Relaxed structures: Fd-3m Si(110) on Ia-3 Dy2O3(110)

4 cells of Si(110) on 1 of Dy2O3(110), with [1-11] along [1-1-1]; the film is strained by −2.7% and −2.7% in the plane and +1.8% along its normal. The learned potential PET-MAD placed the film on the substrate, for up to three pairs of terminations. DFT then relaxed up to 6 Å on each side of the interface, with the rest of the substrate held and the rest of the film rigid, and the same atoms of each slab alone.

The strained slab of Fd-3m Si(110) alone (H8Si96), relaxed in r2SCAN+rVV10:
104
Lattice="9.1537 0 0 -3.0512 8.6302 0 0 0 36" pbc="T T F"
Si 0.456 0.621 6.519
Si 6.558 2.778 6.519
Si 3.507 4.936 6.519
Si 0.456 7.093 6.519
Si 7.414 0.753 7.261
Si 4.363 2.911 7.261
Si 1.312 5.068 7.261
Si -1.739 7.226 7.261
Si 1.043 1.443 8.694
Si 7.146 3.601 8.694
Si 4.095 5.758 8.694
Si 1.043 7.916 8.694
Si 3.359 1.482 8.78
Si 0.308 3.639 8.78
Si 6.41 5.797 8.78
Si 3.359 7.955 8.78
Si 0.324 0.425 10.696
Si 7.163 0.389 10.741
Si 4.112 2.547 10.741
Si 6.426 2.583 10.696
Si 1.061 4.704 10.741
Si 3.375 4.74 10.696
Si -1.99 6.862 10.741
Si 0.324 6.898 10.696
Si 1.053 1.453 12.678
Si 3.361 1.483 12.678
Si 0.31 3.641 12.678
Si 7.156 3.611 12.678
Si 4.104 5.768 12.678
Si 6.412 5.798 12.678
Si 1.053 7.926 12.678
Si 3.361 7.956 12.678
Si 0.31 0.405 14.633
Si 7.156 0.374 14.633
Si 4.104 2.532 14.633
Si 6.412 2.562 14.633
Si 1.053 4.689 14.633
Si 3.361 4.72 14.633
Si -1.998 6.847 14.633
Si 0.31 6.877 14.633
Si 1.053 1.453 16.587
Si 3.361 1.483 16.588
Si 0.31 3.641 16.588
Si 7.156 3.611 16.587
Si 4.104 5.768 16.587
Si 6.412 5.798 16.588
Si 1.053 7.926 16.587
Si 3.361 7.956 16.588
Si 0.31 0.405 18.542
Si 7.156 0.374 18.542
Si 4.104 2.532 18.542
Si 6.412 2.562 18.542
Si 1.053 4.689 18.542
Si 3.361 4.72 18.542
Si -1.998 6.847 18.542
Si 0.31 6.877 18.542
Si 1.053 1.453 20.497
Si 3.361 1.483 20.497
Si 0.31 3.641 20.497
Si 7.156 3.611 20.497
Si 4.104 5.768 20.497
Si 6.412 5.798 20.497
Si 1.053 7.926 20.497
Si 3.361 7.956 20.497
Si 0.31 0.405 22.451
Si 7.156 0.374 22.451
Si 4.104 2.532 22.451
Si 6.412 2.562 22.451
Si 1.053 4.689 22.451
Si 3.361 4.72 22.451
Si -1.998 6.847 22.451
Si 0.31 6.877 22.451
Si 1.056 1.457 24.398
Si 3.361 1.482 24.398
Si 0.31 3.64 24.398
Si 7.158 3.614 24.398
Si 4.107 5.772 24.398
Si 6.412 5.797 24.398
Si 1.056 7.929 24.398
Si 3.361 7.955 24.398
Si 0.315 0.408 26.346
Si 7.156 0.374 26.346
Si 4.105 2.531 26.346
Si 6.417 2.565 26.346
Si 1.053 4.689 26.346
Si 3.366 4.723 26.346
Si -1.998 6.846 26.346
Si 0.315 6.88 26.346
Si 1.054 1.46 28.296
Si 3.36 1.484 28.295
Si 0.309 3.642 28.295
Si 7.157 3.617 28.296
Si 4.106 5.775 28.296
Si 6.411 5.8 28.295
Si 1.054 7.932 28.296
Si 3.36 7.957 28.295
H 6.939 0.074 29.476
H 0.523 0.713 29.475
H 3.888 2.232 29.476
H 6.625 2.87 29.475
H 0.836 4.389 29.476
H 3.574 5.028 29.475
H -2.215 6.547 29.476
H 0.523 7.186 29.475

The interface (Dy40H8O60Si96), relaxed in r2SCAN+rVV10:
204
Lattice="9.1537 0 0 -3.0512 8.6302 0 0 0 56" pbc="T T F"
O 0.855 4.252 7.134
O 3.824 2.335 7.196
Dy 4.31 0.214 7.321
O 6.643 5.915 7.352
O 2.444 6.97 7.393
Dy 1.538 2.22 7.501
Dy 4.603 6.518 7.53
O 2.265 0.017 7.743
O -0.663 1.954 7.704
Dy -1.241 4.162 7.679
Dy 1.72 5.336 8.846
O 5.243 0.812 9.145
O 4.033 5.219 9.123
O 5.244 7.819 9.084
Dy 4.401 2.991 9.235
Dy -1.712 7.254 9.159
O 2.08 3.1 9.42
O 6.592 3.377 9.38
O -0.466 5.39 9.381
Dy 7.465 1.255 9.486
O -0.734 8.53 10.796
O 2.052 6.427 10.871
Dy 4.372 6.618 10.916
Dy 4.572 0 11.148
O -0.462 2.306 11.06
Dy -1.512 4.323 11.135
O 6.577 6.33 11.199
Dy 1.731 2.022 11.363
O 4.048 2.21 11.363
O 6.841 0.073 11.459
O 6.577 3.229 12.836
O 4.048 5.572 12.846
Dy -1.329 7.412 12.76
O -0.475 5.248 12.925
Dy 7.825 1.357 13.001
Dy 1.722 5.672 13.001
O 2.054 3.459 13.078
O 0.852 0.805 13.166
Dy 4.38 3.375 13.242
O 0.852 7.831 13.156
O 3.904 8.624 14.55
Dy 7.432 4.454 14.629
O -2.324 6.708 14.638
O 3.779 1.839 14.781
Dy 1.526 2.158 14.87
Dy 4.577 6.473 14.87
O -0.727 2.476 14.958
O 2.324 6.237 15.101
Dy 1.722 8.491 15.11
O 5.25 4.321 15.189
Dy 7.825 0.94 16.497
O 2.199 3.51 16.573
O -0.852 5.114 16.584
O 0.997 0.856 16.662
Dy 4.38 2.958 16.738
Dy -1.722 7.273 16.738
O 0.475 7.698 16.815
O 5.628 1.086 16.903
O 5.106 7.374 16.893
Dy 1.329 5.533 16.979
O 5.375 4.233 18.287
O 8.157 2.112 18.375
Dy 1.329 2.297 18.366
O 2.577 6.612 18.518
Dy 4.577 0 18.607
Dy -1.526 4.315 18.607
O 3.526 2.018 18.695
Dy 4.774 6.334 18.847
O -2.054 6.518 18.838
O 0.727 4.397 18.926
O 1.005 1.257 20.333
Dy 4.765 3.09 20.296
O 0.463 7.569 20.341
O 5.607 0.928 20.428
Dy 7.808 1.337 20.444
Dy 1.703 5.671 20.467
O 5.105 7.768 20.529
O 6.996 3.519 20.594
O 3.882 5.144 20.602
Dy -1.751 7.691 20.704
Dy 4.31 0.152 22.127
O 3.658 2.296 22.081
O 0.781 4.294 22.061
O 6.785 6.164 22.296
Dy 4.501 6.441 22.327
Dy 1.484 2.127 22.374
O 2.285 6.863 22.41
O 8.481 1.694 22.555
Dy -1.439 4.133 22.567
O -0.923 8.56 22.69
O 6.254 2.847 23.348
O 3.76 4.888 23.502
Dy 1.709 5.281 23.903
Dy 7.252 1.119 24.21
Dy 4.336 3.013 24.24
Dy -1.788 7.258 24.189
O 5.033 0.767 24.442
O 2.004 3.093 24.519
O 5.168 7.641 24.465
O -0.615 5.398 24.576
Si 4.683 0.306 26.071
Si 1.67 2.562 26.117
Si -1.17 4.822 26.137
Si 5.666 4.826 26.089
Si 4.768 6.961 26.068
Si 2.396 0.384 26.171
Si -0.606 2.604 26.212
Si 2.467 6.822 26.191
Si 5.55 1.582 27.94
Si 2.573 3.735 27.993
Si 5.579 8.057 28.014
Si 4.901 3.812 28.054
Si -0.458 5.92 28.078
Si 7.851 1.594 28.16
Si 1.839 5.91 28.197
Si -1.271 8.079 28.176
Si 4.855 0.563 29.983
Si 1.826 2.7 29.994
Si 5.594 4.814 30.043
Si -1.25 4.851 30.02
Si 4.867 7.009 30.009
Si 2.552 0.518 30.074
Si -0.494 2.672 30.057
Si 2.57 7.011 30.084
Si 5.598 1.584 31.986
Si 7.906 1.615 31.987
Si 2.547 3.742 31.986
Si 4.855 3.772 31.987
Si -0.504 5.899 31.986
Si 1.804 5.93 31.987
Si -1.247 8.087 31.987
Si 5.598 8.057 31.986
Si 2.547 0.505 33.941
Si 4.855 0.536 33.941
Si -0.504 2.663 33.941
Si 1.804 2.693 33.941
Si 5.598 4.821 33.941
Si -1.247 4.851 33.941
Si 2.547 6.978 33.941
Si 4.855 7.009 33.941
Si 5.598 1.584 35.896
Si 7.906 1.615 35.896
Si 2.547 3.742 35.896
Si 4.855 3.772 35.896
Si -0.504 5.899 35.896
Si 1.804 5.93 35.896
Si -1.247 8.087 35.896
Si 5.598 8.057 35.896
Si 2.547 0.505 37.85
Si 4.855 0.536 37.851
Si -0.504 2.663 37.85
Si 1.804 2.693 37.851
Si 5.598 4.821 37.85
Si -1.247 4.851 37.851
Si 2.547 6.978 37.85
Si 4.855 7.009 37.851
Si 5.598 1.584 39.805
Si 7.906 1.615 39.805
Si 2.547 3.742 39.805
Si 4.855 3.772 39.805
Si -0.504 5.899 39.805
Si 1.804 5.93 39.805
Si -1.247 8.087 39.805
Si 5.598 8.057 39.805
Si 2.547 0.505 41.76
Si 4.855 0.536 41.76
Si -0.504 2.663 41.76
Si 1.804 2.693 41.76
Si 5.598 4.821 41.76
Si -1.247 4.851 41.76
Si 2.547 6.978 41.76
Si 4.855 7.009 41.76
Si 5.601 1.588 43.706
Si 7.906 1.613 43.707
Si 2.55 3.746 43.706
Si 4.855 3.771 43.707
Si -0.501 5.903 43.706
Si 1.804 5.928 43.707
Si -1.247 8.086 43.707
Si 5.601 8.061 43.706
Si 2.547 0.505 45.654
Si 4.86 0.539 45.655
Si -0.504 2.663 45.654
Si 1.809 2.697 45.655
Si 5.599 4.82 45.654
Si -1.242 4.854 45.655
Si 2.547 6.978 45.654
Si 4.86 7.012 45.655
Si 5.6 1.591 47.604
Si 7.905 1.616 47.604
Si 2.548 3.749 47.604
Si 4.854 3.773 47.604
Si -0.503 5.906 47.604
Si 1.803 5.931 47.604
Si -1.248 8.088 47.604
Si 5.6 8.064 47.604
H 2.33 0.205 48.785
H 5.068 0.844 48.783
H -0.721 2.363 48.785
H 2.017 3.002 48.783
H 5.382 4.521 48.785
H -1.034 5.159 48.783
H 2.33 6.678 48.785
H 5.068 7.317 48.783
